Relaxed structures: amorphous Fe67P19Co14

A learned potential made each cell by melting and quenching, and DFT then relaxed it at 0 K.

A cell of the glass, with its volume free (Co14Fe65P18), relaxed in r2SCAN:
97
Lattice="10.4337 0 0 0 10.4337 0 0 0 10.4337" pbc="T T T"
Co 9.849 6.562 0.104
Co 4.967 2.346 0.433
Fe 8.672 9.144 0.523
Fe 9.012 2.302 0.613
P 9.997 4.259 0.618
P 4.131 8.06 0.634
Fe 2.749 10.13 0.564
P 6.96 3.164 0.653
Fe 1.732 4.844 0.9
Fe 1.881 7.373 0.877
Fe 6.277 8.788 0.852
Fe 6.959 0.829 1.017
Fe 7.877 5.104 1.13
Fe 5.738 6.25 1.202
Fe 0.352 0.313 1.36
Co 4.121 4.499 1.462
Fe 2.711 2.385 1.623
P 10.218 8.202 1.791
Fe 8.092 7.322 1.944
Fe 10.208 5.708 2.374
Fe 0.429 2.916 2.558
Fe 3.339 6.594 2.558
Fe 3.939 9.143 2.618
P 2.33 0.296 2.74
P 9.094 1.214 2.718
Co 6.101 3.351 2.713
P 5.995 10.1 2.701
Fe 8.451 3.426 2.815
Fe 8.17 9.582 2.929
Co 4.52 1.171 2.998
Co 1.54 8.583 2.977
Fe 5.969 7.781 3.17
P 4.011 3.247 3.4
Fe 2.188 4.535 3.423
Fe 7.576 5.708 3.553
Fe 5.043 5.369 3.779
Fe 0.261 0.004 3.988
Fe 7.06 1.439 4.002
Fe 9.829 7.552 4.049
Fe 1.988 2.04 4.149
P 1.357 6.461 4.11
Fe 9.984 4.723 4.505
P 4.095 7.924 4.458
P 7.686 8.1 4.658
Fe 9.638 2.172 4.822
Fe 3.127 10.259 4.924
Fe 7.467 3.827 5.028
Fe 5.766 9.754 5.07
Fe 5.058 1.945 5.306
Fe 1.564 8.445 5.348
Fe 8.485 10.274 5.259
Co 3.16 6.259 5.471
Fe 3.385 3.866 5.62
Fe 5.929 6.873 5.612
Fe 8.536 6.3 5.775
P 5.489 4.549 5.908
Fe 0.924 3.4 6.121
P 2.878 1.757 6.187
Co 9.712 8.481 6.277
Fe 0.781 0.491 6.357
Fe 0.638 6.111 6.434
P 8.149 2.037 6.528
Fe 3.774 8.534 6.552
Fe 9.137 4.187 6.867
Fe 6.434 0.715 7.009
Fe 7.438 8.272 7.136
Co 6.622 3.386 7.41
Fe 9.015 0.165 7.546
Fe 6.986 5.719 7.608
Fe 1.217 8.748 7.634
Fe 3.312 0.158 7.709
Fe 2.365 4.744 7.669
P 2.939 6.885 7.656
P 5.375 9.382 7.696
Fe 4.611 5.27 7.755
Fe 4.555 2.553 8.046
Co 9.284 6.37 8.031
Fe 1.914 2.411 8.051
Fe 9.885 2.288 8.23
Fe 9.385 8.551 8.73
Fe 0.339 4.453 8.835
Fe 5.347 7.413 8.925
Co 1.145 0.321 8.984
Fe 1.145 6.711 9.008
Fe 7.184 1.855 9.121
Co 3.07 8.611 9.176
Fe 7.185 9.673 9.163
Fe 8.325 4.349 9.287
Fe 5.032 0.252 9.576
Fe 5.789 4.573 9.69
P 9.38 0.496 9.773
P 3.123 1.54 9.785
Co 3.187 3.787 9.752
Fe 7.561 6.963 9.792
Fe 3.54 6.076 9.982
Co 0.662 8.884 10.21
Fe 0.941 2.364 10.395

A cell of the glass, with its volume free (Co14Fe69P20), relaxed in r2SCAN:
103
Lattice="10.6459 0 0 0 10.6459 0 0 0 10.6459" pbc="T T T"
P 0.101 3.661 0.025
Fe 10.399 7.049 0.054
Fe 6.923 5.701 0.211
P 1.835 9.987 0.413
P 9.02 0.244 0.582
Co 7.034 1.307 0.632
Co 2.724 1.349 0.678
Fe 9.215 5.019 0.782
Fe 7.061 9.47 1.075
P 7.318 3.68 1.226
Fe 9.269 2.394 1.285
P 4.786 8.788 1.284
Co 1.128 5.268 1.392
P 8.318 7.07 1.436
Fe 9.479 8.939 1.386
Fe 4.949 2.141 1.515
Fe 3.284 4.012 1.495
Co 1.079 2.662 1.601
Fe 0.38 0.227 1.857
Fe 6.118 7.173 1.863
Fe 5.511 4.728 2.235
Fe 3.628 6.657 2.214
Fe 1.616 8.381 2.289
Fe 3.446 10.341 2.318
Fe 10.189 6.921 2.682
Co 8.553 0.282 2.864
Fe 6.061 0.431 2.908
Fe 10.051 4.423 2.995
Fe 7.44 2.619 3.129
Fe 7.803 5.519 3.194
Co 3.072 2.047 3.279
P 1.678 3.738 3.313
Fe 7.927 8.41 3.398
Fe 5.204 8.836 3.545
P 10.227 9.224 3.452
Fe 10.455 2.061 3.67
Fe 1.487 6.017 3.722
P 5.117 2.611 3.773
Fe 1.582 0.026 3.907
Fe 3.808 4.698 3.978
Fe 5.706 6.497 4.158
Fe 3.385 7.055 4.718
P 3.211 9.237 4.685
P 8.388 1.398 4.824
Fe 6.284 4.286 4.798
Fe 1.081 8.232 4.812
Fe 4.356 0.561 4.94
Co 6.981 10.112 4.924
Fe 8.697 3.822 4.972
Fe 9.698 6.314 4.984
Fe 0.567 4.199 5.187
Fe 10.128 10.603 5.213
Fe 1.873 2.053 5.424
P 6.97 7.848 5.362
Fe 6.299 1.918 5.677
Co 4.047 3.205 5.841
Fe 8.998 8.557 5.981
P 2.856 5.167 6.072
Co 5.077 8.621 6.051
Fe 10.161 2.247 6.329
Co 7.668 5.799 6.28
Co 4.903 5.808 6.426
Fe 2.115 10.439 6.368
Fe 1.047 6.419 6.613
P 5.82 10.623 6.844
Fe 8.027 0.52 6.93
P 5.928 3.837 6.998
Fe 9.855 4.806 7.021
Fe 2.831 8.145 7.089
Fe 0.466 8.855 7.107
Fe 3.873 1.3 7.385
Fe 8.023 3.197 7.37
Fe 1.667 3.804 7.371
Fe 10.375 0.295 7.744
Fe 7.043 7.729 7.714
P 1.492 1.6 7.823
Fe 9.655 7.169 7.945
P 4.764 7.377 8.061
P 8.736 9.365 8.226
Fe 4.16 3.824 8.341
Fe 2.99 5.943 8.381
Fe 4.491 9.666 8.38
Fe 6.094 1.779 8.567
Fe 10.277 2.964 8.632
Fe 6.175 5.524 8.6
Fe 2.122 10.182 8.808
Fe 8.6 5.392 8.967
Co 1.317 7.718 8.959
Fe 0.536 5.361 9.09
Co 6.803 10.154 9.146
Fe 8.637 1.12 9.186
Fe 7.807 3.302 9.724
P 4.098 2.064 9.8
Fe 10.431 9.506 9.823
Fe 2.327 3.692 9.886
Fe 8.073 7.845 9.939
Co 5.695 7.998 9.973
Fe 0.508 1.259 10.182
Fe 5.519 3.692 10.394
Fe 3.232 8.389 10.41
Fe 4.883 0.026 10.61
Fe 4.475 5.934 10.57
P 2.212 6.387 10.568

A cell of the glass, with its volume free (Co14Fe65P18), relaxed in r2SCAN:
97
Lattice="10.4387 0 0 0 10.4387 0 0 0 10.4387" pbc="T T T"
Co 6.196 4.408 0.045
Fe 5.956 7.204 0.582
P 7.525 8.957 0.607
Fe 4.196 5.542 0.776
Fe 8.966 0.593 0.858
Co 1.57 4.379 0.869
Co 1.81 7.007 0.882
Fe 6.42 0.59 1.126
P 5.376 2.606 1.076
Fe 9.934 5.809 1.156
Fe 9.93 8.541 1.176
Fe 2.09 9.817 1.238
Co 4.007 0.673 1.565
Fe 1.007 1.783 1.743
Fe 3.265 3.054 1.86
Fe 9.507 3.415 1.865
Fe 7.555 5.014 1.908
Fe 3.862 8.053 1.915
Fe 7.857 7.362 2.258
Fe 7.265 2.393 2.544
Fe 5.833 9.228 2.515
Fe 5.473 4.221 2.766
Fe 3.172 5.331 2.834
P 1.581 8.198 2.794
Co 5.571 6.591 2.866
Fe 8.128 9.832 2.867
P 9.242 1.393 3.026
Co 0.984 6.146 3.12
Fe 0.477 10.15 3.11
P 9.312 5.549 3.322
Fe 1.062 3.77 3.422
Fe 3.325 9.754 3.545
Fe 2.482 1.553 3.632
Fe 5.219 1.611 3.573
Fe 9.72 7.858 3.651
Fe 8.815 3.557 4.245
Co 3.113 7.233 4.168
P 3.768 3.564 4.304
P 5.124 8.099 4.376
Fe 7.292 5.841 4.515
Fe 0.21 1.854 4.612
Co 7.418 8.309 4.672
Fe 7.604 1.416 4.936
Co 4.736 5.555 4.937
Co 9.416 10.077 4.955
Fe 6.217 3.477 5.102
Fe 2.158 5.131 5.085
Co 5.871 10.162 5.064
Fe 1.145 8.114 5.175
P 3.83 0.653 5.37
Fe 10.019 5.808 5.53
Fe 1.571 0.118 5.6
Fe 3.697 8.954 5.886
Fe 2.411 2.486 5.96
P 9.355 8.095 5.959
Fe 0.144 3.493 6.293
Fe 8.18 4.373 6.478
Fe 5.814 7.717 6.514
P 9.535 1.283 6.555
Fe 5.005 2.039 6.608
P 6.139 5.426 6.653
Fe 3.106 6.667 6.698
Fe 3.97 4.376 7.03
Fe 7.815 9.587 6.972
P 1.288 5.317 7.125
P 1.968 8.776 7.224
Co 10.367 9.697 7.222
Fe 8.003 6.801 7.259
Fe 7.24 1.555 7.389
Fe 5.481 10.157 7.485
Fe 0.353 7.295 7.601
Fe 3.184 0.234 7.858
Co 0.985 1.397 8.053
P 3.246 2.415 8.094
Fe 9.104 3.038 8.224
Fe 6.303 3.672 8.154
Fe 4.023 8.254 8.185
Fe 9.75 5.318 8.455
Fe 1.442 3.662 8.613
Fe 5.096 6.012 8.733
Fe 9.185 0.719 8.79
Fe 6.565 8.21 8.825
Fe 2.358 5.914 9.104
Fe 9.107 8.804 9.213
Fe 5.177 1.67 9.302
Fe 1.7 9.026 9.415
Co 7.034 10.423 9.362
Fe 3.82 3.839 9.706
P 0.212 7.123 9.824
Fe 7.543 2.284 10.045
Fe 8.157 6.644 10.017
Fe 4.473 9.797 10.097
P 0.524 0.356 10.211
Fe 2.502 1.579 10.157
Fe 10.382 2.705 10.186
P 8.525 4.338 10.19
P 3.667 7.54 10.195

A cell of the glass, with its volume free (Co14Fe69P20), relaxed in r2SCAN:
103
Lattice="10.6497 0 0 0 10.6497 0 0 0 10.6497" pbc="T T T"
Fe 10.446 4.484 0.144
P 8.696 0.492 0.245
Fe 8.207 2.75 0.409
Fe 6.467 9.95 0.431
Fe 2.515 4.607 0.47
Fe 7.364 7.424 0.491
P 3.549 2.096 0.661
P 6.484 4.057 0.791
Fe 5.941 1.739 0.857
Co 2.477 8.833 0.978
Fe 1.247 6.557 1.111
Fe 4.237 10.513 1.079
Fe 1.485 2.554 1.434
Fe 8.85 9.227 1.472
P 3.58 6.19 1.67
Fe 4.984 8.014 1.671
P 9.883 2.785 1.857
Fe 10.505 0.63 1.987
Fe 4.515 3.968 1.963
Co 9.152 6.467 2.074
Co 6.512 5.859 2.159
Fe 8.013 1.292 2.337
Fe 0.37 8.668 2.277
Fe 2.066 0.032 2.381
Fe 8.281 4.245 2.638
Co 0.467 4.423 2.597
Co 7.328 8.157 2.785
Fe 3.812 1.694 2.923
Fe 6.299 10.296 2.887
P 5.973 2.073 3.208
P 3.991 9.674 3.246
P 0.61 6.523 3.28
Fe 2.64 7.747 3.28
Fe 8.945 10.226 3.65
Fe 4.307 5.884 3.761
Fe 1.511 2.21 3.944
P 3.408 3.755 3.956
Fe 6.024 4.233 4.092
Fe 5.407 7.946 4.132
Fe 9.509 7.873 4.093
Fe 9.615 2.261 4.198
Fe 0.614 10.28 4.247
Fe 7.549 6.215 4.31
Fe 9.79 5.285 4.635
Fe 1.777 5.096 4.751
Co 2.864 0.32 4.884
Fe 7.236 1.352 4.936
P 8.066 3.84 5.039
Fe 7.505 9.007 4.981
Fe 5.222 10.393 5.191
Fe 4.484 2.194 5.357
Fe 0.881 7.331 5.467
P 0.257 3.477 5.65
Fe 3.555 7.419 5.637
P 9.183 0.49 5.746
Fe 4.214 4.752 5.991
Co 6.008 6.314 6.04
P 1.867 9.341 6.111
Co 10.211 9.305 6.146
Co 0.613 1.222 6.226
Co 6.36 3.452 6.395
Co 8.77 7.181 6.416
P 5.938 8.468 6.522
P 2.34 5.821 6.829
Fe 2.166 3.486 6.929
Fe 0.073 5.504 6.884
Fe 8.307 2.125 7.145
Fe 3.913 9.55 7.093
Fe 5.9 1.092 7.211
Fe 8.225 4.88 7.19
Fe 7.856 9.732 7.218
Fe 3.083 1.087 7.269
Fe 4.426 3.018 7.78
Fe 10.625 3.226 7.941
Co 2.16 7.678 7.868
Fe 4.607 7.213 8.014
Fe 5.883 5.129 8.141
Fe 9.704 0.317 8.234
Fe 10.152 8.216 8.226
Co 1.342 9.926 8.153
P 1.099 1.384 8.426
Fe 7.281 7.215 8.514
Fe 5.858 9.612 8.524
Fe 3.461 5.113 8.687
P 9.457 6.059 8.675
Fe 6.627 3.035 8.951
P 8.843 3.354 9.1
Fe 1.116 5.682 9.136
Fe 7.348 0.869 9.159
Fe 4.666 1.052 9.42
Fe 2.259 2.999 9.441
Fe 3.472 9.401 9.444
Fe 8.329 9.205 9.576
P 1.307 8.136 9.85
Co 4.644 3.573 10.104
P 5.407 8.086 10.061
Fe 10.445 1.954 10.229
Fe 7.959 5.246 10.162
Fe 3.262 7.001 10.201
Fe 2.03 0.584 10.447
Fe 5.348 5.837 10.467
Fe 0.015 9.907 10.459
Fe 9.793 7.318 10.571
